Relaxed point defects in Ge8Se7S (P-1)

Each is one defect in a periodic cell, named by the atoms that it adds and removes. Nearby atoms may have rearranged, and its site needn't be the most stable one. Unless it was free, the lattice is the bulk crystal's, which may come from another functional.

V in place of one Ge atom (Ge47S6Se42V, charge -1, atomic moments summing to 2.2 μB), relaxed in HSE06:
96
Lattice="-0.8652 -5.871 10.9001 -1.4199 9.7023 10.9133 -12.9296 -7.7622 0.0018" pbc="T T T"
Ge -10.873 -5.845 1.319
Ge -7.559 -3.929 1.293
Ge -4.305 -1.968 1.281
Ge -1.049 0.052 1.318
Se -10.5 -6.349 3.821
Se -7.242 -4.416 3.794
Se -4.027 -2.491 3.767
Se -0.794 -0.528 3.81
Ge -0.595 2.802 4.05
Ge -10.316 -2.98 4.09
Ge -7.075 -1.022 4.078
Ge -3.881 0.9 4.069
Ge -12.277 -10.65 6.799
Ge -9.077 -8.667 6.839
Ge -5.807 -6.769 6.784
Ge -2.563 -4.853 6.771
Ge -11.363 -4.846 6.776
Ge -8.156 -2.857 6.822
Ge -1.688 1.02 6.837
Se -8.877 -5.323 7.039
Se -5.693 -3.162 7.032
Se -2.581 -1.301 7.032
V -5.116 -0.597 7.04
Se -12.11 -7.262 7.059
Se -11.227 -1.458 7.085
Se -1.491 4.396 7.092
Se -7.812 0.412 7.175
Se -4.758 2.274 7.179
S -9.361 -8.187 9.206
S -14.021 -0.431 9.214
Se -10.747 1.445 9.25
Se -12.603 -10.166 9.283
Se -6.1 -6.269 9.264
Se -11.662 -4.359 9.299
Se -2.898 -4.307 9.25
Se -7.546 3.427 9.304
Se -4.293 5.329 9.264
Se -8.431 -2.431 9.356
S -5.257 -0.382 9.439
Se -1.963 1.461 9.358
Ge -11.746 -7.761 9.545
Ge -8.624 -5.882 9.528
Ge -5.404 -3.799 9.471
Ge -2.177 -1.864 9.475
Ge -10.92 -1.929 9.597
Ge -1.227 3.891 9.602
Ge -7.616 -0.022 9.763
Ge -4.482 1.874 9.76
Ge -13.96 -7.838 12.227
Ge -10.712 -5.807 12.248
Ge -7.628 -3.923 12.211
Ge -13.084 -2.014 12.233
Ge -4.299 -2.025 12.225
Ge -9.855 -0.041 12.226
Ge -6.597 1.972 12.276
Ge -3.472 3.823 12.258
Se -10.916 -9.297 12.477
Se -7.677 -7.362 12.477
Se -13.229 -5.399 12.533
Se -4.436 -5.4 12.486
Se -6.796 -1.519 12.53
Se -12.362 0.431 12.498
Se -9.115 2.395 12.517
Se -2.651 6.249 12.497
S -10 -3.501 12.588
S -1.181 -3.525 12.57
Se -3.534 0.404 12.556
S -5.844 4.255 12.599
Se -13.677 -8.375 14.72
Se -7.242 -4.438 14.71
Se -3.976 -2.564 14.733
Se -12.777 -2.506 14.734
Se -9.574 -0.572 14.736
Se -10.423 -6.41 14.762
Se -6.344 1.395 14.761
Se -3.098 3.317 14.76
Ge -13.528 -4.925 15.024
Ge -10.273 -3.021 14.958
Ge -7.096 -1.045 15.032
Ge -12.653 0.919 15.006
Ge -3.855 0.898 15.048
Ge -9.424 2.867 15.015
Ge -6.168 4.78 14.972
Ge -2.966 6.752 14.991
Ge -11.243 -4.974 17.651
Ge -8.071 -3.009 17.721
Ge -4.833 -1.108 17.678
Ge -14.592 -6.77 17.751
Se -14.415 -3.401 17.961
Se -11.21 -1.42 17.992
Se -7.994 0.521 17.981
Se -4.721 2.408 17.965
Ge -14.131 -4.006 20.446
Ge -4.34 1.882 20.45
Ge -10.918 -1.983 20.468
Ge -7.651 -0.017 20.463

V in place of one Ge atom (Ge47S6Se42V, charge -3, atomic moments summing to 2.2 μB), relaxed in HSE06:
96
Lattice="-0.8652 -5.871 10.9001 -1.4199 9.7023 10.9133 -12.9296 -7.7622 0.0018" pbc="T T T"
Ge -10.846 -5.858 1.329
Ge -7.534 -3.959 1.272
Ge -4.311 -2.003 1.285
Ge -1.056 0.036 1.334
Se -10.476 -6.357 3.837
Se -7.22 -4.428 3.792
Se -4.008 -2.509 3.766
Se -0.781 -0.547 3.821
Ge -0.589 2.794 4.048
Ge -10.255 -2.977 4.118
Ge -3.925 0.878 4.107
Ge -7.035 -1.025 4.157
Ge -12.259 -10.634 6.79
Ge -9.109 -8.638 6.822
Ge -5.855 -6.753 6.766
Ge -11.372 -4.835 6.757
Ge -2.572 -4.846 6.776
Ge -8.195 -2.825 6.769
Ge -1.687 1.03 6.829
Se -8.893 -5.312 7.043
Se -5.726 -3.143 6.995
Se -2.587 -1.29 7.022
V -5.126 -0.577 6.997
Se -12.112 -7.266 7.073
Se -11.229 -1.449 7.102
Se -7.833 0.414 7.142
Se -1.511 4.413 7.093
Se -4.791 2.303 7.153
S -9.357 -8.171 9.212
Se -2.924 -4.288 9.248
S -14.03 -0.417 9.209
Se -12.607 -10.153 9.279
Se -6.128 -6.232 9.259
Se -11.662 -4.344 9.289
Se -10.743 1.453 9.254
Se -1.975 1.479 9.347
Se -7.557 3.449 9.289
Se -4.314 5.346 9.27
Se -8.431 -2.415 9.356
S -5.263 -0.384 9.406
Ge -8.653 -5.836 9.547
Ge -5.447 -3.752 9.454
Ge -2.184 -1.848 9.469
Ge -11.735 -7.739 9.567
Ge -10.914 -1.896 9.631
Ge -1.226 3.913 9.594
Ge -4.507 1.878 9.738
Ge -7.624 -0.001 9.761
Ge -13.947 -7.854 12.242
Ge -10.683 -5.826 12.233
Ge -7.633 -3.947 12.162
Ge -4.312 -2.054 12.232
Ge -13.057 -2.033 12.245
Ge -9.825 -0.065 12.211
Ge -6.601 1.926 12.263
Ge -3.479 3.793 12.266
Se -10.896 -9.31 12.487
Se -7.665 -7.376 12.532
Se -13.217 -5.409 12.525
Se -4.443 -5.421 12.514
Se -6.799 -1.525 12.525
Se -12.342 0.411 12.506
Se -3.531 0.388 12.547
Se -9.111 2.388 12.532
Se -2.637 6.229 12.49
S -10.003 -3.514 12.573
S -1.173 -3.537 12.575
S -5.843 4.232 12.611
Se -13.647 -8.387 14.734
Se -7.252 -4.409 14.698
Se -3.977 -2.572 14.733
Se -12.749 -2.53 14.75
Se -9.554 -0.595 14.736
Se -10.389 -6.403 14.764
Se -6.336 1.38 14.753
Se -3.086 3.297 14.758
Ge -13.498 -4.949 15.015
Ge -10.227 -3.054 14.97
Ge -12.626 0.908 15.018
Ge -3.856 0.873 15.042
Ge -6.151 4.749 14.993
Ge -2.947 6.72 14.978
Ge -7.087 -1.092 15.061
Ge -9.382 2.856 15.052
Ge -11.242 -4.956 17.621
Ge -14.585 -6.758 17.741
Ge -8.119 -2.977 17.669
Ge -4.869 -1.083 17.684
Se -14.42 -3.395 17.967
Se -11.209 -1.413 18.015
Se -8.021 0.533 17.97
Se -4.748 2.422 17.962
Ge -14.122 -3.987 20.449
Ge -4.348 1.9 20.444
Ge -10.924 -1.957 20.51
Ge -7.688 0.007 20.469

Mn in place of one Ge atom (Ge47MnS6Se42, charge +3, atomic moments summing to 3.8 μB), loosely relaxed in r2SCAN+rVV10:
96
Lattice="-0.8652 -5.871 10.9001 -1.4199 9.7023 10.9133 -12.9296 -7.7622 0.0018" pbc="T T T"
Ge -10.864 -5.877 1.29
Ge -7.556 -3.958 1.257
Ge -4.299 -2.007 1.253
Ge -1.038 0.025 1.279
Se -10.484 -6.394 3.793
Se -7.232 -4.463 3.761
Se -4.02 -2.507 3.763
Se -0.793 -0.542 3.793
Ge -3.84 0.852 4.028
Ge -0.595 2.777 4.028
Ge -10.32 -3.01 4.104
Ge -7.071 -1.09 4.063
Ge -12.28 -10.639 6.785
Ge -5.81 -6.755 6.774
Ge -11.388 -4.796 6.811
Ge -2.571 -4.817 6.75
Ge -8.2 -2.822 6.839
Ge -1.695 1.085 6.825
Ge -9.08 -8.653 6.854
Se -5.727 -3.168 6.988
Se -2.566 -1.256 6.995
Se -12.134 -7.207 7.056
Se -8.911 -5.267 7.054
Se -11.24 -1.391 7.114
Mn -5.106 -0.624 7.12
Se -7.835 0.463 7.139
Se -1.513 4.444 7.114
Se -4.762 2.331 7.155
S -9.376 -8.157 9.214
Se -6.121 -6.233 9.245
Se -2.908 -4.272 9.221
S -14.043 -0.382 9.231
Se -12.604 -10.128 9.264
Se -11.676 -4.322 9.313
Se -10.764 1.488 9.275
Se -1.975 1.502 9.346
Se -7.546 3.443 9.297
Se -4.299 5.368 9.27
Se -8.448 -2.392 9.358
Ge -11.753 -7.727 9.549
Ge -5.415 -3.776 9.457
Ge -2.176 -1.832 9.463
S -5.267 -0.34 9.495
Ge -8.636 -5.858 9.552
Ge -10.93 -1.895 9.634
Ge -1.235 3.929 9.634
Ge -7.634 0.032 9.722
Ge -4.487 1.928 9.732
Ge -13.967 -7.871 12.223
Ge -10.704 -5.845 12.244
Ge -7.599 -3.973 12.226
Ge -13.09 -2.037 12.229
Ge -4.292 -2.04 12.2
Ge -9.84 -0.089 12.237
Ge -6.587 1.944 12.278
Ge -3.466 3.798 12.265
Se -4.42 -5.433 12.445
Se -10.903 -9.342 12.491
Se -7.661 -7.407 12.453
Se -13.218 -5.44 12.53
Se -6.782 -1.563 12.543
Se -12.333 0.385 12.521
Se -9.103 2.344 12.527
Se -2.648 6.211 12.525
S -1.167 -3.552 12.555
S -9.969 -3.547 12.601
Se -3.528 0.376 12.556
S -5.835 4.233 12.607
Se -13.67 -8.415 14.724
Se -10.428 -6.455 14.742
Se -7.204 -4.518 14.72
Se -12.749 -2.561 14.724
Se -3.946 -2.604 14.713
Se -9.554 -0.612 14.742
Se -6.317 1.352 14.77
Se -3.081 3.28 14.762
Ge -13.515 -4.971 15.02
Ge -10.259 -3.058 14.963
Ge -7.071 -1.081 15.029
Ge -12.659 0.892 15.022
Ge -9.417 2.836 15.013
Ge -6.165 4.765 14.967
Ge -2.966 6.744 15.027
Ge -3.831 0.858 15.051
Ge -11.273 -4.9 17.683
Ge -8.072 -2.963 17.706
Ge -4.851 -1.05 17.672
Ge -14.605 -6.734 17.768
Se -14.431 -3.373 17.968
Se -11.213 -1.393 17.993
Se -8.012 0.54 18.009
Se -4.733 2.452 17.977
Ge -14.153 -3.958 20.468
Ge -10.914 -1.948 20.486
Ge -7.646 -0.007 20.496
Ge -4.36 1.921 20.474

Mn in place of one Ge atom (Ge47MnS6Se42, charge +1, atomic moments summing to 3.8 μB), loosely relaxed in r2SCAN+rVV10:
96
Lattice="-0.8652 -5.871 10.9001 -1.4199 9.7023 10.9133 -12.9296 -7.7622 0.0018" pbc="T T T"
Ge -10.87 -5.863 1.32
Ge -7.552 -3.957 1.289
Ge -4.286 -2 1.276
Ge -1.037 0.041 1.305
Se -10.492 -6.37 3.819
Se -7.234 -4.431 3.793
Se -4.016 -2.497 3.771
Se -0.787 -0.54 3.806
Ge -7.065 -1.06 4.049
Ge -10.315 -2.981 4.083
Ge -3.849 0.869 4.058
Ge -0.59 2.805 4.05
Ge -12.301 -10.643 6.798
Ge -5.81 -6.757 6.787
Ge -11.381 -4.83 6.781
Ge -2.577 -4.83 6.776
Ge -8.188 -2.853 6.808
Ge -1.691 1.063 6.817
Ge -9.087 -8.658 6.856
Se -5.712 -3.196 7.003
Se -2.564 -1.279 7.012
Se -12.128 -7.252 7.068
Se -8.889 -5.307 7.054
Se -11.238 -1.422 7.087
Se -7.82 0.425 7.134
Se -4.754 2.312 7.148
Se -1.515 4.426 7.091
Mn -5.075 -0.694 7.196
S -9.37 -8.181 9.219
S -14.03 -0.41 9.218
Se -10.756 1.467 9.244
Se -12.618 -10.147 9.275
Se -6.106 -6.242 9.26
Se -11.672 -4.331 9.301
Se -2.905 -4.287 9.256
Se -8.448 -2.408 9.338
Se -1.977 1.5 9.341
Se -7.56 3.441 9.296
Se -4.306 5.344 9.271
Ge -8.63 -5.873 9.546
Ge -5.411 -3.78 9.474
Ge -2.184 -1.846 9.489
S -5.266 -0.355 9.513
Ge -11.756 -7.747 9.558
Ge -10.938 -1.907 9.6
Ge -1.233 3.934 9.597
Ge -7.648 0.005 9.712
Ge -4.481 1.928 9.717
Ge -13.964 -7.853 12.231
Ge -10.704 -5.825 12.241
Ge -7.602 -3.95 12.218
Ge -13.082 -2.027 12.228
Ge -4.276 -2.042 12.24
Ge -9.839 -0.068 12.233
Ge -6.591 1.957 12.278
Ge -3.473 3.805 12.262
Se -10.91 -9.319 12.477
Se -7.661 -7.394 12.455
Se -13.219 -5.415 12.527
Se -4.419 -5.424 12.472
Se -6.774 -1.542 12.536
Se -12.338 0.407 12.502
Se -9.108 2.368 12.523
Se -2.652 6.225 12.494
S -9.976 -3.521 12.584
S -1.178 -3.534 12.567
Se -3.534 0.386 12.553
S -5.846 4.249 12.598
Se -13.671 -8.376 14.721
Se -10.421 -6.419 14.741
Se -7.212 -4.486 14.708
Se -3.962 -2.575 14.739
Se -12.762 -2.527 14.724
Se -9.56 -0.587 14.73
Se -6.325 1.372 14.767
Se -3.092 3.311 14.762
Ge -13.523 -4.943 15.013
Ge -10.263 -3.037 14.954
Ge -7.075 -1.062 15.025
Ge -12.65 0.901 15.008
Ge -3.833 0.884 15.047
Ge -9.418 2.853 15.02
Ge -6.16 4.773 14.968
Ge -2.952 6.737 14.99
Ge -11.254 -4.938 17.653
Ge -8.074 -2.988 17.72
Ge -4.859 -1.064 17.675
Ge -14.606 -6.749 17.753
Se -14.436 -3.39 17.965
Se -11.231 -1.403 17.989
Se -8.009 0.532 18.001
Se -4.726 2.432 17.974
Ge -14.148 -3.984 20.455
Ge -10.931 -1.963 20.474
Ge -7.661 -0.007 20.484
Ge -4.352 1.898 20.464

Mn in place of one Ge atom (Ge47MnS6Se42, charge -1, atomic moments summing to 4.1 μB), loosely relaxed in r2SCAN+rVV10:
96
Lattice="-0.8652 -5.871 10.9001 -1.4199 9.7023 10.9133 -12.9296 -7.7622 0.0018" pbc="T T T"
Ge -10.869 -5.848 1.311
Ge -7.55 -3.935 1.275
Ge -4.289 -1.977 1.28
Ge -1.039 0.052 1.3
Se -10.493 -6.354 3.821
Se -7.236 -4.419 3.793
Se -4.023 -2.475 3.777
Se -0.782 -0.518 3.809
Ge -0.6 2.822 4.04
Ge -10.308 -2.975 4.084
Ge -7.071 -1.036 4.07
Ge -3.858 0.904 4.071
Ge -12.285 -10.653 6.796
Ge -9.078 -8.678 6.834
Ge -5.818 -6.78 6.785
Ge -11.382 -4.842 6.778
Ge -2.572 -4.84 6.768
Ge -8.197 -2.868 6.797
Ge -1.688 1.054 6.809
Se -8.89 -5.331 7.034
Se -5.726 -3.261 6.988
Se -2.516 -1.308 6.991
Se -12.124 -7.267 7.053
Se -11.236 -1.441 7.089
Se -7.831 0.402 7.143
Se -4.75 2.322 7.139
Se -1.512 4.411 7.079
Mn -5.041 -0.79 7.184
S -9.369 -8.194 9.217
S -14.03 -0.414 9.229
Se -12.605 -10.16 9.284
Se -6.112 -6.27 9.269
Se -11.672 -4.356 9.306
Se -2.905 -4.303 9.257
Se -8.443 -2.436 9.35
Se -10.753 1.452 9.262
Se -1.973 1.477 9.343
Se -7.547 3.424 9.315
Se -4.304 5.34 9.297
Ge -8.639 -5.882 9.538
Ge -5.419 -3.802 9.479
Ge -2.179 -1.854 9.478
S -5.273 -0.359 9.501
Ge -11.751 -7.752 9.556
Ge -10.933 -1.929 9.608
Ge -1.239 3.914 9.59
Ge -7.658 -0.011 9.724
Ge -4.486 1.922 9.719
Ge -13.963 -7.84 12.227
Ge -10.705 -5.815 12.241
Ge -7.611 -3.935 12.218
Ge -13.08 -2.023 12.233
Ge -4.299 -2.004 12.216
Ge -9.832 -0.069 12.237
Ge -6.578 1.96 12.28
Ge -3.469 3.819 12.258
Se -10.912 -9.298 12.461
Se -7.666 -7.37 12.458
Se -13.223 -5.4 12.517
Se -4.424 -5.403 12.471
Se -6.8 -1.52 12.536
Se -12.342 0.418 12.488
Se -3.533 0.418 12.549
Se -9.103 2.376 12.509
Se -2.648 6.247 12.494
S -9.989 -3.501 12.58
S -1.179 -3.516 12.553
S -5.842 4.257 12.597
Se -13.669 -8.359 14.728
Se -7.227 -4.452 14.728
Se -12.769 -2.514 14.741
Se -3.972 -2.543 14.727
Se -10.429 -6.406 14.76
Se -9.57 -0.577 14.759
Se -6.331 1.396 14.781
Se -3.091 3.329 14.77
Ge -13.524 -4.936 15.017
Ge -10.266 -3.034 14.961
Ge -7.082 -1.047 15.05
Ge -12.641 0.91 14.999
Ge -9.413 2.858 15.005
Ge -6.161 4.789 14.982
Ge -2.954 6.761 14.996
Ge -3.836 0.902 15.057
Ge -11.25 -4.946 17.657
Ge -8.077 -3.007 17.715
Ge -4.87 -1.065 17.694
Ge -14.601 -6.76 17.754
Se -14.425 -3.405 17.954
Se -11.214 -1.427 17.988
Se -7.999 0.502 17.987
Se -4.724 2.42 17.965
Ge -14.144 -3.984 20.453
Ge -10.921 -1.972 20.477
Ge -7.667 -0.015 20.488
Ge -4.35 1.902 20.463

Mn in place of one Ge atom (Ge47MnS6Se42, charge -3, atomic moments summing to 4.1 μB), loosely relaxed in r2SCAN+rVV10:
96
Lattice="-0.8652 -5.871 10.9001 -1.4199 9.7023 10.9133 -12.9296 -7.7622 0.0018" pbc="T T T"
Ge -7.552 -3.937 1.335
Ge -10.829 -5.764 1.419
Ge -4.39 -1.963 1.404
Ge -1.06 0.089 1.374
Se -7.076 -4.647 3.835
Se -10.461 -6.397 3.867
Se -3.99 -2.573 3.854
Se -0.78 -0.533 3.857
Ge -3.995 1.025 4.129
Ge -0.642 3.004 4.078
Ge -9.999 -2.76 4.482
Ge -7.419 -1.182 4.47
Mn -7.912 -3.257 6.152
Ge -11.367 -4.877 6.712
Ge -2.599 -4.792 6.826
Ge -4.893 -0.952 6.788
Ge -1.668 0.991 6.77
Ge -12.285 -10.646 6.864
Ge -9.107 -8.64 6.869
Ge -5.842 -6.732 6.853
Se -8.929 -5.465 6.991
Se -5.499 -3.393 7.028
Se -8.002 0.573 7.043
Se -12.133 -7.307 7.068
Se -11.288 -1.358 7.093
Se -2.385 -1.422 7.088
Se -4.777 2.488 7.053
Se -1.55 4.461 7.08
Se -8.414 -2.432 8.922
S -14.066 -0.372 9.244
S -5.233 -0.435 9.172
S -9.388 -8.194 9.277
Se -6.161 -6.264 9.346
Se -11.656 -4.347 9.253
Se -10.789 1.49 9.327
Se -1.988 1.477 9.281
Se -7.557 3.458 9.299
Se -4.327 5.401 9.323
Se -12.545 -10.183 9.384
Se -2.858 -4.342 9.356
Ge -8.694 -5.831 9.512
Ge -5.412 -3.807 9.537
Ge -7.635 -0.111 9.521
Ge -4.524 1.867 9.549
Ge -11.75 -7.744 9.593
Ge -10.804 -1.949 9.567
Ge -2.127 -1.914 9.608
Ge -1.22 3.909 9.575
Ge -10.689 -5.83 12.236
Ge -13.072 -2.03 12.235
Ge -4.314 -1.978 12.172
Ge -9.835 -0.105 12.2
Ge -3.424 3.795 12.227
Ge -13.999 -7.856 12.286
Ge -7.569 -3.937 12.281
Ge -6.565 1.898 12.266
Se -6.806 -1.453 12.379
Se -3.607 0.468 12.406
Se -13.22 -5.401 12.46
Se -4.465 -5.392 12.542
S -9.974 -3.508 12.529
Se -12.342 0.41 12.501
Se -9.112 2.336 12.486
S -5.789 4.231 12.542
Se -2.642 6.24 12.486
S -1.168 -3.482 12.619
Se -7.739 -7.436 12.742
Se -10.822 -9.267 12.767
Se -13.843 -8.213 14.742
Se -7.267 -4.238 14.743
Se -12.754 -2.53 14.729
Se -4.015 -2.465 14.694
Se -9.539 -0.623 14.698
Se -6.317 1.374 14.735
Se -3.06 3.289 14.732
Se -10.562 -6.225 14.817
Ge -10.248 -3.055 14.918
Ge -7.04 -1.133 14.929
Ge -3.769 0.822 14.947
Ge -5.995 4.601 14.934
Ge -13.498 -4.975 14.972
Ge -12.638 0.885 15.022
Ge -9.375 2.686 15.003
Ge -2.913 6.712 14.99
Ge -11.375 -4.808 17.708
Ge -8.136 -2.875 17.664
Ge -4.91 -0.944 17.708
Ge -14.642 -6.71 17.755
Se -14.44 -3.382 18.002
Se -11.214 -1.407 18.02
Se -8.021 0.554 18.01
Se -4.76 2.469 18.004
Ge -14.175 -3.942 20.493
Ge -10.924 -1.937 20.507
Ge -7.699 0.021 20.504
Ge -4.376 1.955 20.494

Mn in place of one Ge atom (Ge47MnS6Se42, charge -2, atomic moments summing to 4.6 μB), loosely relaxed in r2SCAN+rVV10:
96
Lattice="-0.8652 -5.871 10.9001 -1.4199 9.7023 10.9133 -12.9296 -7.7622 0.0018" pbc="T T T"
Ge -4.296 -2.019 1.324
Ge -10.877 -5.822 1.361
Ge -7.498 -3.85 1.393
Ge -1.128 0.04 1.405
Se -10.491 -6.357 3.849
Se -7.202 -4.476 3.845
Se -3.9 -2.668 3.796
Se -0.771 -0.582 3.865
Ge -0.701 2.9 4.039
Ge -10.353 -2.809 4.093
Ge -4.142 0.759 4.42
Ge -6.787 -0.833 4.511
Mn -4.846 -1.056 6.468
Ge -1.634 0.957 6.75
Ge -12.276 -10.638 6.823
Ge -5.826 -6.764 6.831
Ge -11.362 -4.841 6.783
Ge -2.586 -4.82 6.817
Ge -8.129 -2.926 6.768
Ge -9.065 -8.678 6.89
Se -5.681 -3.443 7.006
Se -2.36 -1.445 6.999
Se -7.975 0.524 7.043
Se -4.771 2.47 7.034
Se -12.062 -7.277 7.075
Se -8.882 -5.362 7.065
Se -11.256 -1.388 7.069
Se -1.534 4.448 7.06
S -5.235 -0.416 8.994
S -14.04 -0.395 9.227
Se -12.581 -10.178 9.319
S -9.34 -8.209 9.274
Se -6.105 -6.295 9.334
Se -11.672 -4.329 9.29
Se -2.898 -4.333 9.315
Se -8.403 -2.417 9.293
Se -1.988 1.446 9.253
Se -10.779 1.479 9.283
Se -7.543 3.431 9.312
Se -4.31 5.373 9.287
Ge -5.403 -3.808 9.496
Ge -2.177 -1.876 9.5
Ge -7.521 -0.006 9.549
Ge -4.528 1.801 9.531
Ge -11.729 -7.77 9.591
Ge -8.628 -5.894 9.578
Ge -10.899 -1.901 9.566
Ge -1.258 3.886 9.553
Ge -14.01 -7.788 12.178
Ge -7.601 -3.962 12.22
Ge -13.049 -2.036 12.217
Ge -9.834 -0.072 12.235
Ge -6.59 1.918 12.235
Ge -10.748 -5.83 12.298
Ge -4.268 -2.022 12.267
Ge -3.456 3.783 12.26
Se -13.297 -5.341 12.428
Se -3.583 0.465 12.422
Se -10.887 -9.264 12.506
S -9.983 -3.504 12.529
Se -6.785 -1.526 12.458
Se -12.338 0.414 12.497
Se -9.108 2.373 12.506
Se -2.606 6.232 12.452
S -1.208 -3.525 12.582
S -5.862 4.222 12.568
Se -4.498 -5.498 12.722
Se -7.566 -7.349 12.765
Se -13.724 -8.304 14.676
Se -12.743 -2.542 14.715
Se -3.995 -2.401 14.724
Se -9.552 -0.601 14.727
Se -6.33 1.355 14.729
Se -3.099 3.329 14.732
Se -10.598 -6.264 14.769
Se -7.307 -4.304 14.774
Ge -13.473 -4.991 14.945
Ge -10.249 -3.072 14.904
Ge -6.111 4.627 14.947
Ge -7.054 -1.078 14.964
Ge -3.825 0.848 14.95
Ge -12.626 0.901 15.004
Ge -9.414 2.827 15.008
Ge -2.835 6.621 14.96
Ge -11.338 -4.844 17.66
Ge -8.13 -2.896 17.691
Ge -4.894 -0.967 17.669
Ge -14.62 -6.733 17.752
Se -14.437 -3.376 17.976
Se -11.195 -1.427 18.01
Se -7.989 0.501 18.002
Se -4.739 2.444 17.972
Ge -14.16 -3.966 20.47
Ge -10.914 -1.954 20.498
Ge -7.666 0.002 20.492
Ge -4.364 1.923 20.469

Mn in place of one Ge atom (Ge47MnS6Se42, atomic moments summing to 4.5 μB), loosely relaxed in r2SCAN+rVV10:
96
Lattice="-0.8652 -5.871 10.9001 -1.4199 9.7023 10.9133 -12.9296 -7.7622 0.0018" pbc="T T T"
Ge -10.875 -5.845 1.322
Ge -7.55 -3.939 1.291
Ge -4.289 -1.977 1.282
Ge -1.039 0.062 1.308
Se -10.491 -6.35 3.822
Se -7.238 -4.422 3.792
Se -4.022 -2.472 3.776
Se -0.792 -0.514 3.808
Ge -0.599 2.829 4.045
Ge -10.32 -2.961 4.078
Ge -7.07 -1.038 4.055
Ge -3.858 0.903 4.056
Ge -12.285 -10.662 6.795
Ge -5.805 -6.775 6.785
Ge -2.572 -4.851 6.773
Ge -11.375 -4.848 6.786
Ge -8.195 -2.868 6.826
Ge -1.682 1.044 6.823
Ge -9.076 -8.678 6.856
Se -8.882 -5.329 7.043
Se -5.722 -3.239 6.993
Se -2.515 -1.313 6.995
Se -12.117 -7.272 7.057
Se -11.242 -1.438 7.083
Se -7.838 0.409 7.141
Se -4.749 2.283 7.145
Se -1.508 4.404 7.085
Mn -5.033 -0.747 7.194
S -9.358 -8.203 9.223
S -14.028 -0.429 9.231
Se -12.607 -10.173 9.28
Se -6.104 -6.268 9.264
Se -11.672 -4.354 9.304
Se -2.898 -4.308 9.257
Se -8.445 -2.431 9.35
Se -10.753 1.451 9.262
Se -1.962 1.464 9.346
Se -7.547 3.421 9.315
Se -4.302 5.329 9.288
Ge -11.748 -7.769 9.548
Ge -8.629 -5.89 9.539
Ge -5.41 -3.8 9.465
Ge -2.178 -1.862 9.477
S -5.266 -0.378 9.526
Ge -10.941 -1.927 9.591
Ge -1.238 3.906 9.593
Ge -7.646 -0.01 9.715
Ge -4.477 1.899 9.719
Ge -13.967 -7.833 12.229
Ge -10.713 -5.805 12.248
Ge -7.607 -3.936 12.225
Ge -13.084 -2.016 12.233
Ge -4.294 -2.004 12.233
Ge -9.843 -0.055 12.236
Ge -6.586 1.969 12.276
Ge -3.469 3.831 12.267
Se -10.91 -9.3 12.471
Se -7.669 -7.372 12.456
Se -13.231 -5.394 12.517
Se -4.424 -5.4 12.471
Se -6.797 -1.52 12.534
Se -12.349 0.424 12.489
Se -9.109 2.385 12.509
Se -2.651 6.252 12.498
S -9.984 -3.501 12.579
S -1.185 -3.508 12.561
Se -3.535 0.421 12.55
S -5.849 4.267 12.59
Se -13.678 -8.352 14.721
Se -7.229 -4.459 14.719
Se -12.772 -2.507 14.734
Se -3.971 -2.543 14.738
Se -9.573 -0.567 14.738
Se -10.427 -6.396 14.75
Se -6.335 1.397 14.771
Se -3.098 3.335 14.768
Ge -13.528 -4.927 15.009
Ge -10.273 -3.022 14.952
Ge -7.083 -1.04 15.03
Ge -12.651 0.919 14.993
Ge -9.415 2.858 15.003
Ge -6.159 4.791 14.959
Ge -2.957 6.764 14.998
Ge -3.841 0.907 15.05
Ge -11.261 -4.942 17.667
Ge -8.073 -3.009 17.731
Ge -4.86 -1.091 17.689
Ge -14.611 -6.762 17.762
Se -14.425 -3.409 17.958
Se -11.213 -1.427 17.983
Se -7.995 0.51 17.99
Se -4.721 2.406 17.964
Ge -14.146 -3.996 20.448
Ge -10.922 -1.972 20.469
Ge -7.657 -0.02 20.475
Ge -4.351 1.888 20.455
